Relaxed structures from a DFT study of interstitial F at the 1/2⟨111⟩ screw dislocation in W (Im-3m)

They can include metastable forms and reference structures, such as a clean host or a free molecule. Learned potentials proposed many of the starting structures, and made any amorphous part.

The defect in the dipole's cell (FW693), relaxed in PBEsol with the first 492 atoms held:
694
Lattice="27.0911 -24.573 1.3645 27.0911 24.573 -1.3645 0 0 8.1959" pbc="T T T"
W 27.739 21.22 -1.048
W 14.846 12.286 -0.56
W 38.057 12.286 -0.622
W 18.725 10.058 -0.394
W 34.188 10.056 -0.444
W 18.725 14.513 -0.394
W 34.188 14.516 -0.444
W 18.73 5.598 -0.292
W 22.596 7.825 -0.271
W 30.321 7.82 -0.297
W 26.46 10.053 -0.285
W 22.595 12.285 -0.315
W 30.324 12.285 -0.341
W 26.46 14.517 -0.285
W 22.596 16.746 -0.27
W 30.321 16.75 -0.297
W 26.457 5.587 -0.202
W 26.457 18.983 -0.201
W 30.312 21.222 -0.164
W 18.73 1.13 -0.056
W 9.648 3.382 -0.082
W 22.593 3.359 -0.137
W 26.447 1.117 -0.048
W 26.448 23.455 -0.047
W 9.663 7.834 0.073
W 18.719 -3.354 0.215
W 14.889 -1.138 0.218
W 13.558 5.616 0.33
W 13.552 10.061 0.293
W 4.501 -1.111 0.377
W 50.966 -1.122 0.412
W 36.767 14.515 0.355
W 14.84 -5.6 0.491
W 8.349 1.134 0.536
W 17.436 7.83 0.506
W 17.432 12.285 0.46
W 32.9 12.285 0.502
W 32.897 16.749 0.546
W 4.494 3.365 0.618
W 21.306 10.056 0.584
W 29.036 10.053 0.603
W 25.172 12.285 0.616
W 21.306 14.514 0.584
W 29.035 14.518 0.603
W 13.577 1.143 0.677
W 17.444 3.369 0.681
W 21.307 5.595 0.679
W 29.031 5.586 0.688
W 25.172 7.822 0.658
W 25.172 16.748 0.659
W 29.031 18.985 0.689
W 10.966 -7.831 0.756
W 10.956 -3.378 0.835
W 25.167 3.355 0.781
W 25.166 21.217 0.783
W 21.302 1.125 0.865
W 8.365 5.604 0.854
W 7.092 -5.594 1.009
W 17.446 -1.116 1.026
W 25.157 -1.118 0.955
W 25.147 -18.984 1.107
W 25.147 -5.588 1.108
W 21.292 -3.351 1.072
W 12.257 3.415 1.137
W 12.257 7.837 1.137
W 32.874 -18.973 1.198
W 21.283 -16.751 1.203
W 29.008 -16.746 1.177
W 25.144 -14.517 1.191
W 21.28 -12.286 1.248
W 29.009 -12.286 1.222
W 25.144 -10.054 1.192
W 21.283 -7.821 1.204
W 29.009 -7.825 1.177
W 7.067 -1.116 1.246
W 32.879 -14.514 1.3
W 32.879 -10.059 1.301
W 17.422 -5.593 1.263
W 16.141 10.059 1.327
W 35.477 12.286 1.317
W 17.416 -14.516 1.35
W 17.416 -10.056 1.35
W 13.556 -3.378 1.437
W 3.211 1.126 1.408
W 16.149 5.603 1.419
W 35.476 16.746 1.351
W 13.547 -12.287 1.528
W 36.758 -12.287 1.467
W 13.547 -7.831 1.515
W 20.017 7.828 1.501
W 23.884 10.054 1.53
W 31.611 10.053 1.461
W 20.015 12.285 1.454
W 27.748 12.285 1.518
W 23.884 14.516 1.531
W 31.611 14.518 1.461
W 20.017 16.743 1.502
W 10.935 1.141 1.594
W 7.069 3.37 1.591
W 23.882 5.591 1.617
W 27.747 7.82 1.56
W 27.747 16.75 1.561
W 23.882 18.98 1.618
W 31.605 18.983 1.552
W 16.163 1.133 1.737
W 20.019 3.365 1.655
W 27.739 3.351 1.683
W 27.739 21.22 1.684
W 9.673 -5.6 1.781
W 23.876 1.121 1.778
W 27.728 -23.452 1.859
W 20.012 -1.111 1.896
W 27.729 -1.121 1.861
W 10.956 5.617 1.943
W 23.865 -21.221 1.955
W 27.721 -18.98 2.021
W 27.722 -5.591 2.021
W 23.865 -3.352 1.955
W 23.857 -16.751 2.078
W 31.587 -16.744 2.137
W 27.72 -14.516 2.108
W 23.856 -12.286 2.12
W 27.72 -10.055 2.108
W 23.857 -7.821 2.079
W 31.587 -7.828 2.138
W 19.999 -5.588 2.088
W 5.793 -3.355 2.058
W 16.145 -3.365 2.138
W 9.624 -1.138 2.056
W 38.057 12.286 2.11
W 19.993 -14.518 2.177
W 31.589 -12.286 2.185
W 19.993 -10.054 2.177
W 1.929 -1.114 2.218
W 14.85 7.834 2.201
W 14.846 12.286 2.172
W 35.463 -14.513 2.311
W 16.127 -12.286 2.321
W 16.128 -7.826 2.288
W 5.783 1.13 2.329
W 52.247 1.117 2.321
W 18.725 10.058 2.338
W 34.188 10.056 2.288
W 18.725 14.513 2.338
W 34.188 14.516 2.288
W 14.865 3.382 2.354
W 18.73 5.598 2.44
W 30.321 7.82 2.435
W 26.46 10.053 2.447
W 22.595 12.285 2.417
W 30.324 12.285 2.391
W 26.46 14.517 2.447
W 30.321 16.75 2.435
W 39.348 -12.287 2.501
W 12.256 -10.059 2.502
W 12.257 -5.603 2.502
W 12.258 -1.144 2.499
W 26.457 5.587 2.53
W 22.596 7.825 2.461
W 22.596 16.746 2.462
W 26.457 18.983 2.531
W 9.648 3.382 2.65
W 22.593 3.359 2.595
W 30.312 21.222 2.568
W 18.73 1.13 2.676
W 26.447 1.117 2.684
W 26.448 23.455 2.685
W 22.584 -1.114 2.787
W 9.663 7.834 2.805
W 26.437 -21.217 2.856
W 8.368 -3.366 2.867
W 18.719 -3.354 2.947
W 26.438 -3.355 2.857
W 22.573 -18.986 2.95
W 30.297 -18.976 2.959
W 26.432 -16.749 2.979
W 22.568 -14.518 3.035
W 26.432 -12.285 3.023
W 22.568 -10.053 3.035
W 26.432 -7.823 2.98
W 22.573 -5.587 2.95
W 14.889 -1.138 2.95
W 13.552 10.061 3.025
W 34.168 -16.743 3.132
W 30.298 -14.515 3.054
W 18.704 -12.286 3.137
W 30.298 -10.057 3.055
W 18.707 -7.823 3.093
W 4.501 -1.111 3.109
W 50.966 -1.122 3.144
W 13.558 5.616 3.062
W 36.767 14.515 3.087
W 34.172 -12.286 3.178
W 14.84 -5.6 3.223
W 17.436 7.83 3.238
W 17.432 12.285 3.192
W 32.9 12.285 3.234
W 38.052 -14.512 3.345
W 14.837 -10.058 3.283
W 8.349 1.134 3.268
W 21.306 10.056 3.316
W 29.036 10.053 3.335
W 25.172 12.285 3.348
W 21.306 14.514 3.316
W 29.035 14.518 3.335
W 32.897 16.749 3.278
W 13.577 1.143 3.409
W 4.494 3.365 3.35
W 17.444 3.369 3.413
W 21.307 5.595 3.411
W 29.031 5.586 3.42
W 25.172 7.822 3.39
W 25.172 16.748 3.391
W 29.031 18.985 3.421
W 10.966 -7.831 3.488
W 25.167 3.355 3.513
W 25.166 21.217 3.515
W 10.956 -3.378 3.567
W 21.302 1.125 3.597
W 8.365 5.604 3.586
W 7.092 -5.594 3.741
W 25.157 -1.118 3.687
W 29.011 -21.213 3.774
W 25.147 -18.984 3.839
W 25.147 -5.588 3.84
W 21.292 -3.351 3.804
W 17.446 -1.116 3.758
W 32.874 -18.973 3.93
W 21.283 -16.751 3.935
W 29.008 -16.746 3.909
W 25.144 -14.517 3.923
W 25.144 -10.054 3.924
W 21.283 -7.821 3.936
W 29.009 -7.825 3.909
W 12.257 3.415 3.869
W 12.257 7.837 3.869
W 32.879 -14.514 4.032
W 21.28 -12.286 3.98
W 29.009 -12.286 3.954
W 32.879 -10.059 4.033
W 17.422 -5.593 3.995
W 7.067 -1.116 3.978
W 35.477 12.286 4.049
W 17.416 -14.516 4.082
W 17.416 -10.056 4.082
W 3.211 1.126 4.14
W 16.141 10.059 4.059
W 35.476 16.746 4.083
W 36.758 -12.287 4.199
W 13.547 -7.831 4.247
W 13.556 -3.378 4.169
W 16.149 5.603 4.151
W 20.017 7.828 4.233
W 31.611 10.053 4.193
W 20.015 12.285 4.186
W 31.611 14.518 4.193
W 20.017 16.743 4.234
W 13.547 -12.287 4.26
W 10.935 1.141 4.326
W 7.069 3.37 4.323
W 23.882 5.591 4.349
W 27.747 7.82 4.292
W 23.884 10.054 4.262
W 27.748 12.285 4.25
W 23.884 14.516 4.263
W 27.747 16.75 4.293
W 31.605 18.983 4.283
W 20.019 3.365 4.387
W 27.739 3.351 4.415
W 23.882 18.98 4.35
W 27.739 21.22 4.416
W 9.673 -5.6 4.513
W 16.163 1.133 4.469
W 23.876 1.121 4.51
W 27.728 -23.452 4.591
W 20.012 -1.111 4.628
W 27.729 -1.121 4.593
W 23.865 -21.221 4.687
W 23.865 -3.352 4.687
W 10.956 5.617 4.675
W 27.721 -18.98 4.753
W 23.857 -16.751 4.81
W 27.72 -14.516 4.84
W 27.72 -10.055 4.84
W 23.857 -7.821 4.811
W 19.999 -5.588 4.82
W 27.722 -5.591 4.753
W 5.793 -3.355 4.79
W 9.624 -1.138 4.788
W 38.057 12.286 4.842
W 31.587 -16.744 4.869
W 19.993 -14.518 4.909
W 23.856 -12.286 4.852
W 31.589 -12.286 4.917
W 19.993 -10.054 4.909
W 31.587 -7.828 4.87
W 16.145 -3.365 4.87
W 14.85 7.834 4.933
W 14.846 12.286 4.904
W 35.463 -14.513 5.043
W 16.128 -7.827 5.02
W 1.929 -1.114 4.95
W 34.188 10.056 5.02
W 34.188 14.516 5.02
W 16.127 -12.286 5.053
W 5.783 1.13 5.061
W 52.247 1.117 5.053
W 14.865 3.382 5.086
W 18.725 10.058 5.07
W 22.595 12.285 5.149
W 30.324 12.285 5.123
W 18.725 14.513 5.07
W 39.348 -12.287 5.233
W 12.256 -10.059 5.234
W 12.257 -5.603 5.234
W 12.258 -1.144 5.231
W 18.73 5.598 5.172
W 22.596 7.825 5.193
W 30.321 7.82 5.167
W 26.46 10.053 5.179
W 26.46 14.517 5.179
W 22.596 16.746 5.194
W 30.321 16.75 5.167
W 22.593 3.359 5.327
W 26.457 5.587 5.262
W 26.457 18.983 5.263
W 30.312 21.222 5.3
W 18.73 1.13 5.408
W 26.447 1.117 5.416
W 9.648 3.382 5.382
W 26.448 23.455 5.417
W 22.584 -1.114 5.519
W 9.663 7.834 5.537
W 26.437 -21.217 5.588
W 8.368 -3.366 5.599
W 26.438 -3.355 5.589
W 22.573 -18.986 5.682
W 30.297 -18.976 5.691
W 26.432 -16.749 5.711
W 26.432 -7.823 5.712
W 22.573 -5.587 5.682
W 18.719 -3.354 5.679
W 14.889 -1.138 5.682
W 22.568 -14.518 5.767
W 30.298 -14.515 5.786
W 26.432 -12.285 5.755
W 22.568 -10.053 5.767
W 30.298 -10.057 5.786
W 18.707 -7.823 5.825
W 4.501 -1.111 5.841
W 13.558 5.616 5.794
W 13.552 10.061 5.757
W 36.767 14.515 5.819
W 34.168 -16.743 5.864
W 18.704 -12.286 5.869
W 34.172 -12.286 5.91
W 50.966 -1.122 5.876
W 17.432 12.285 5.924
W 14.837 -10.058 6.015
W 14.84 -5.6 5.955
W 8.349 1.134 6
W 17.436 7.83 5.97
W 21.306 10.056 6.048
W 32.9 12.285 5.966
W 21.306 14.514 6.048
W 32.897 16.749 6.01
W 38.052 -14.512 6.077
W 13.577 1.143 6.141
W 4.494 3.365 6.082
W 17.444 3.369 6.145
W 21.307 5.595 6.143
W 25.172 7.822 6.122
W 29.036 10.053 6.067
W 25.172 12.285 6.08
W 29.035 14.518 6.067
W 25.172 16.748 6.123
W 10.966 -7.831 6.22
W 25.167 3.355 6.245
W 29.031 5.586 6.152
W 29.031 18.985 6.153
W 25.166 21.217 6.247
W 10.956 -3.378 6.299
W 21.302 1.125 6.329
W 8.365 5.604 6.318
W 25.157 -1.118 6.419
W 29.011 -21.213 6.506
W 7.092 -5.594 6.473
W 21.292 -3.351 6.536
W 17.446 -1.116 6.49
W 25.147 -18.984 6.571
W 29.008 -16.746 6.641
W 29.009 -7.825 6.641
W 25.147 -5.588 6.572
W 12.257 3.415 6.601
W 12.257 7.837 6.601
W 32.874 -18.973 6.662
W 21.283 -16.751 6.667
W 25.144 -14.517 6.655
W 21.28 -12.286 6.712
W 29.009 -12.286 6.686
W 25.144 -10.054 6.655
W 21.283 -7.821 6.668
W 17.422 -5.593 6.727
W 7.067 -1.116 6.71
W 17.416 -14.516 6.814
W 32.879 -14.514 6.764
W 17.416 -10.056 6.814
W 32.879 -10.059 6.765
W 16.141 10.059 6.791
W 35.477 12.286 6.781
W 35.476 16.746 6.815
W 36.758 -12.287 6.931
W 13.556 -3.378 6.901
W 3.211 1.126 6.872
W 16.149 5.603 6.883
W 31.611 10.053 6.925
W 20.015 12.285 6.918
W 31.611 14.518 6.926
W 13.547 -12.287 6.992
W 13.547 -7.831 6.979
W 20.017 7.828 6.965
W 27.747 7.82 7.024
W 23.884 10.054 6.994
W 27.748 12.285 6.982
W 23.884 14.516 6.995
W 20.017 16.743 6.966
W 27.747 16.75 7.025
W 31.605 18.983 7.016
W 10.935 1.141 7.058
W 7.069 3.37 7.055
W 20.019 3.365 7.119
W 27.739 3.351 7.147
W 23.882 5.591 7.081
W 23.882 18.98 7.082
W 9.673 -5.6 7.245
W 16.163 1.133 7.201
W 23.876 1.121 7.242
W 27.728 -23.452 7.323
W 27.729 -1.121 7.325
W 23.865 -21.221 7.419
W 23.865 -3.352 7.419
W 20.012 -1.111 7.36
W 10.956 5.617 7.407
W 27.721 -18.98 7.485
W 23.857 -16.751 7.542
W 23.857 -7.821 7.543
W 27.722 -5.591 7.485
W 5.793 -3.355 7.522
W 9.624 -1.138 7.52
W 31.587 -16.744 7.601
W 19.993 -14.518 7.641
W 27.72 -14.516 7.572
W 23.856 -12.286 7.584
W 31.589 -12.286 7.649
W 19.993 -10.054 7.641
W 27.72 -10.055 7.572
W 31.587 -7.828 7.602
W 19.999 -5.588 7.552
W 16.145 -3.365 7.602
W 1.929 -1.114 7.682
W 14.85 7.834 7.665
W 35.463 -14.513 7.775
W 16.127 -12.286 7.785
W 16.128 -7.827 7.752
W 5.783 1.13 7.793
W 52.247 1.117 7.785
W 14.865 3.382 7.819
W 39.348 -12.287 7.966
W 12.256 -10.059 7.966
W 12.257 -5.603 7.966
W 12.258 -1.144 7.963
W 26.437 -21.217 8.32
W 8.368 -3.366 8.331
W 26.438 -3.355 8.321
W 22.584 -1.114 8.251
W 22.573 -18.986 8.414
W 30.297 -18.976 8.423
W 26.432 -16.749 8.443
W 26.432 -7.823 8.444
W 22.573 -5.587 8.414
W 22.568 -14.518 8.499
W 30.298 -14.515 8.518
W 26.432 -12.285 8.487
W 22.568 -10.053 8.499
W 30.298 -10.057 8.519
W 34.168 -16.743 8.596
W 18.704 -12.286 8.601
W 34.172 -12.286 8.642
W 18.707 -7.823 8.557
W 14.837 -10.058 8.748
W 38.052 -14.512 8.809
W 29.011 -21.213 9.238
W 30.309 3.351 -0.159
W 44.524 5.601 -0.112
W 40.683 3.417 0.043
W 34.151 -3.376 0.235
W 37.988 -1.108 0.172
W 40.639 7.837 0.151
W 47.118 -3.37 0.283
W 43.301 -1.15 0.331
W 36.759 5.606 0.431
W 36.767 10.06 0.357
W 47.113 1.109 0.521
W 32.896 7.824 0.549
W 38.052 -10.063 0.614
W 38.045 -5.618 0.576
W 36.738 1.14 0.74
W 32.878 3.355 0.704
W 47.095 5.592 0.72
W 21.31 18.973 0.679
W 41.94 -7.841 0.833
W 43.264 3.378 0.75
W 29.016 1.114 0.855
W 39.512 1.286 0.901
W 43.222 7.832 0.921
W 29.009 -3.361 1.047
W 41.977 -3.414 0.975
W 32.86 -1.136 0.973
W 45.825 -5.607 1.069
W 39.35 5.609 1.141
W 39.348 10.062 1.138
W 32.871 -5.604 1.203
W 49.687 -3.362 1.227
W 36.723 -3.396 1.273
W 45.836 -1.137 1.299
W 16.141 14.51 1.328
W 36.755 -7.836 1.439
W 49.679 1.114 1.418
W 35.475 7.827 1.356
W 42.082 1.145 1.52
W 35.451 3.365 1.52
W 45.826 3.358 1.572
W 31.603 5.589 1.555
W 40.643 -10.063 1.658
W 40.648 -5.623 1.697
W 31.581 1.11 1.751
W 41.934 5.6 1.849
W 44.527 -7.835 1.869
W 35.418 -1.145 1.923
W 41.929 10.059 1.919
W 31.577 -3.369 1.989
W 44.551 -3.382 2.04
W 40.847 -1.236 1.998
W 38.056 7.835 2.128
W 35.451 -5.612 2.225
W 48.401 -1.129 2.226
W 38.045 3.358 2.208
W 35.464 -10.062 2.312
W 44.569 1.116 2.379
W 48.388 3.352 2.435
W 34.179 5.594 2.386
W 39.347 -7.842 2.502
W 39.347 -3.417 2.502
F 39.347 0.043 2.504
W 34.126 1.115 2.628
W 30.307 3.351 2.571
W 44.517 5.595 2.621
W 43.244 -5.613 2.78
W 30.295 -1.128 2.78
W 40.65 3.358 2.799
W 40.64 7.835 2.88
W 30.294 -5.598 2.962
W 34.145 -3.381 2.966
W 47.119 -3.37 3.016
W 37.849 -1.238 3.006
W 18.709 -16.747 3.091
W 34.168 -7.834 3.135
W 43.277 -1.145 3.082
W 36.767 10.059 3.088
W 36.762 5.6 3.158
W 38.052 -10.064 3.346
W 38.047 -5.622 3.307
W 47.115 1.11 3.256
W 32.896 7.824 3.28
W 32.87 3.358 3.435
W 21.31 18.973 3.411
W 36.613 1.145 3.486
W 43.245 3.365 3.487
W 47.093 5.59 3.451
W 41.94 -7.836 3.565
W 29.016 1.114 3.587
W 41.972 -3.397 3.731
W 32.858 -1.136 3.706
W 43.221 7.828 3.651
W 45.825 -5.605 3.802
W 29.008 -3.361 3.779
W 32.87 -5.605 3.936
W 39.345 5.609 3.867
W 39.348 10.062 3.869
W 36.717 -3.413 4.03
W 49.687 -3.362 3.959
W 45.835 -1.136 4.033
W 39.183 1.286 4.106
W 35.474 7.831 4.085
W 16.141 14.51 4.06
W 36.755 -7.84 4.172
W 49.679 1.114 4.151
W 41.958 1.139 4.265
W 35.431 3.378 4.257
W 45.817 3.355 4.304
W 31.601 5.59 4.287
W 40.643 -10.063 4.39
W 40.651 -5.619 4.429
W 31.582 1.11 4.486
W 44.528 -7.835 4.601
W 41.936 5.606 4.576
W 41.929 10.06 4.65
W 31.578 -3.369 4.722
W 35.394 -1.149 4.674
W 44.544 -3.377 4.771
W 40.706 -1.108 4.831
W 38.057 7.837 4.856
W 35.464 -10.062 5.044
W 35.452 -5.615 4.958
W 48.399 -1.129 4.958
W 38.013 3.418 4.963
W 44.541 1.111 5.101
W 34.172 5.6 5.119
W 39.347 -7.839 5.234
W 39.356 -3.405 5.234
W 48.387 3.351 5.166
W 30.309 3.351 5.305
W 34.138 1.112 5.373
W 44.519 5.596 5.352
W 43.243 -5.612 5.513
W 30.296 -1.127 5.512
W 40.66 3.414 5.533
W 40.638 7.837 5.611
W 30.294 -5.598 5.693
W 34.15 -3.381 5.703
W 47.117 -3.372 5.748
W 38.013 -1.151 5.695
W 18.709 -16.747 5.822
W 43.266 -1.135 5.812
W 36.767 10.059 5.821
W 34.166 -7.836 5.868
W 36.749 5.62 5.894
W 38.046 -5.617 6.04
W 47.11 1.111 5.985
W 32.895 7.825 6.013
W 38.052 -10.063 6.078
W 21.31 18.973 6.143
W 36.699 1.135 6.201
W 32.877 3.356 6.169
W 43.246 3.37 6.216
W 47.094 5.591 6.182
W 41.941 -7.837 6.297
W 29.016 1.113 6.32
W 41.965 -3.392 6.447
W 32.859 -1.134 6.443
W 43.222 7.832 6.382
W 45.825 -5.605 6.533
W 29.008 -3.36 6.51
W 39.348 1.173 6.601
W 39.348 5.622 6.602
W 39.348 10.062 6.601
W 32.871 -5.603 6.667
W 49.687 -3.361 6.691
W 36.731 -3.391 6.754
W 45.837 -1.134 6.759
W 35.474 7.832 6.821
W 16.14 14.51 6.792
W 36.755 -7.836 6.903
W 49.679 1.113 6.882
W 41.997 1.135 7.001
W 35.449 3.369 6.987
W 45.819 3.356 7.034
W 31.602 5.589 7.02
W 40.643 -10.063 7.122
W 40.649 -5.617 7.161
W 31.585 1.111 7.217
W 44.529 -7.836 7.333
W 41.947 5.62 7.309
W 35.43 -1.134 7.389
W 41.929 10.059 7.382
W 31.578 -3.37 7.454
W 44.546 -3.382 7.498
W 40.683 -1.15 7.506
W 38.057 7.837 7.592
W 35.452 -5.611 7.688
W 48.399 -1.128 7.69
W 38.035 3.414 7.669
W 35.464 -10.062 7.776
W 44.557 1.112 7.829
W 48.387 3.352 7.897
W 34.176 5.596 7.851
W 39.348 -7.839 7.966
W 39.339 -3.405 7.966
W 34.154 1.111 8.102
W 43.243 -5.616 8.243
W 30.296 -1.128 8.244
W 30.295 -5.598 8.425
W 18.709 -16.747 8.554
W 34.168 -7.834 8.599

The defect in the perfect supercell (FW216), relaxed in PBEsol with the first 21 atoms held:
217
Lattice="20.6059 0 -0.9107 11.5908 20.0759 0 0 0 8.1959" pbc="T T T"
W 11.591 11.153 0
W 19.318 15.615 0
W 6.439 11.153 0.911
W 25.757 13.384 0.911
W 21.894 15.615 0.911
W 9.015 11.153 1.821
W 20.606 17.845 1.821
W 11.591 11.153 2.732
W 19.318 15.615 2.732
W 6.439 11.153 3.643
W 25.757 13.384 3.643
W 21.894 15.615 3.643
W 9.015 11.153 4.553
W 20.606 17.845 4.553
W 11.591 11.153 5.464
W 19.318 15.615 5.464
W 6.439 11.153 6.375
W 25.757 13.384 6.375
W 21.894 15.615 6.375
W 9.015 11.153 7.285
W 20.606 17.845 7.285
W 19.31 2.064 -0.151
W 3.875 2.23 -0.005
W 11.585 2.228 0
W 7.732 4.461 -0.001
W 15.401 4.477 -0.012
W 3.875 6.699 -0.001
W 11.581 6.696 -0.002
W 19.325 6.704 -0.002
W 7.729 8.925 0
W 15.447 8.933 0.001
W 23.193 8.94 -0.005
W 19.32 11.159 0
W 7.726 13.38 -0.001
W 15.457 13.384 -0.001
W 23.182 13.386 0
W 11.593 15.602 0
W 27.042 15.609 0.001
W 15.461 17.839 -0.001
W 23.179 17.843 0.001
W 19.321 20.073 0
W 27.038 20.065 -0.003
W 17.834 4.634 0.845
W 10.301 -0.002 0.911
W 6.446 2.229 0.91
W 14.152 2.227 0.913
W 2.602 4.462 0.902
W 10.298 4.462 0.911
W 6.446 6.695 0.91
W 14.144 6.706 0.909
W 21.931 6.731 0.906
W 10.3 8.925 0.91
W 18.03 8.934 0.907
W 14.165 11.159 0.909
W 21.895 11.16 0.911
W 10.303 13.378 0.912
W 18.032 13.386 0.91
W 14.171 15.606 0.913
W 10.301 17.828 0.91
W 18.034 17.842 0.912
W 25.753 17.84 0.913
W 14.181 20.067 0.908
W 29.611 20.052 0.918
F 19.311 3.383 1.362
W 1.334 2.214 1.808
W 9.015 2.229 1.821
W 16.695 2.217 1.835
W 5.165 4.462 1.822
W 12.865 4.464 1.821
W 9.015 6.694 1.821
W 16.704 6.732 1.826
W 5.159 8.929 1.82
W 12.871 8.93 1.821
W 20.608 8.934 1.824
W 16.743 11.159 1.822
W 24.472 11.16 1.823
W 12.879 13.38 1.823
W 20.606 13.387 1.822
W 9.014 15.604 1.823
W 16.745 15.612 1.821
W 24.468 15.613 1.821
W 12.884 17.833 1.818
W 28.328 17.834 1.826
W 16.748 20.072 1.82
W 24.465 20.073 1.822
W 20.797 4.625 1.886
W 3.879 2.226 2.729
W 11.585 2.23 2.732
W 7.732 4.461 2.731
W 15.429 4.464 2.741
W 3.886 6.705 2.733
W 11.584 6.696 2.732
W 19.313 6.703 2.734
W 7.73 8.925 2.733
W 15.444 8.941 2.738
W 23.19 8.933 2.731
W 19.318 11.159 2.733
W 7.727 13.38 2.732
W 15.456 13.383 2.732
W 23.182 13.386 2.734
W 11.593 15.605 2.73
W 27.042 15.608 2.731
W 15.46 17.839 2.731
W 23.179 17.843 2.732
W 11.604 20.052 2.726
W 19.321 20.074 2.732
W 27.034 20.068 2.734
W 19.332 2.066 2.881
W 6.446 2.227 3.643
W 14.153 2.232 3.647
W 10.299 4.462 3.643
W 6.449 6.696 3.644
W 14.155 6.701 3.644
W 10.3 8.925 3.642
W 18.026 8.929 3.641
W 14.166 11.156 3.642
W 21.895 11.158 3.643
W 10.302 13.379 3.642
W 18.032 13.387 3.642
W 14.171 15.609 3.642
W 10.304 17.827 3.644
W 18.033 17.843 3.642
W 25.752 17.84 3.644
W 14.175 20.064 3.645
W 21.893 20.074 3.643
W 2.627 4.475 3.654
W 18.001 4.47 3.677
W 21.918 6.726 3.666
W 29.607 20.037 3.66
W 1.306 2.227 4.549
W 12.886 17.829 4.55
W 9.015 2.23 4.554
W 16.722 2.223 4.562
W 5.173 4.46 4.557
W 12.869 4.463 4.552
W 20.612 4.46 4.559
W 9.015 6.693 4.553
W 16.734 6.7 4.557
W 5.157 8.928 4.554
W 12.873 8.927 4.554
W 20.608 8.93 4.554
W 16.745 11.159 4.555
W 24.471 11.158 4.553
W 12.879 13.381 4.553
W 20.606 13.388 4.554
W 9.013 15.603 4.554
W 16.744 15.611 4.553
W 24.468 15.613 4.554
W 28.32 17.821 4.556
W 16.75 20.072 4.552
W 24.464 20.073 4.555
W 7.73 -0.002 5.463
W 3.875 2.229 5.463
W 11.586 2.228 5.462
W 19.318 2.198 5.462
W 7.73 4.461 5.465
W 15.44 4.463 5.461
W 3.876 6.697 5.466
W 11.583 6.697 5.462
W 19.319 6.705 5.463
W 7.73 8.925 5.464
W 15.449 8.934 5.46
W 23.188 8.934 5.468
W 19.319 11.158 5.464
W 7.726 13.38 5.464
W 15.456 13.383 5.463
W 23.182 13.386 5.464
W 11.591 15.603 5.463
W 27.042 15.609 5.465
W 15.461 17.84 5.463
W 23.179 17.843 5.464
W 11.613 20.03 5.475
W 27.036 20.066 5.467
W 10.302 -0.002 6.375
W 6.445 2.227 6.376
W 14.157 2.23 6.377
W 2.592 4.463 6.376
W 10.301 4.462 6.374
W 18.028 4.46 6.371
W 6.446 6.697 6.376
W 14.154 6.698 6.373
W 21.904 6.7 6.372
W 10.3 8.925 6.374
W 18.031 8.93 6.373
W 14.166 11.156 6.376
W 21.894 11.16 6.373
W 10.303 13.378 6.375
W 18.033 13.385 6.375
W 14.17 15.608 6.374
W 10.303 17.826 6.375
W 18.033 17.843 6.375
W 25.751 17.84 6.375
W 29.599 20.03 6.364
W 14.178 20.064 6.371
W 20.638 4.469 7.249
W 1.308 2.222 7.277
W 9.016 2.23 7.284
W 16.727 2.229 7.289
W 5.163 4.462 7.286
W 12.856 4.463 7.281
W 9.015 6.693 7.285
W 16.718 6.727 7.26
W 5.157 8.927 7.284
W 12.874 8.927 7.284
W 20.612 8.929 7.285
W 16.743 11.156 7.285
W 24.472 11.158 7.285
W 12.88 13.381 7.285
W 20.607 13.387 7.286
W 9.015 15.603 7.287
W 16.745 15.613 7.285
W 24.468 15.613 7.286
W 12.894 17.82 7.284
W 28.326 17.83 7.289
W 16.75 20.072 7.284
W 24.463 20.072 7.287
W 11.606 20.035 8.177
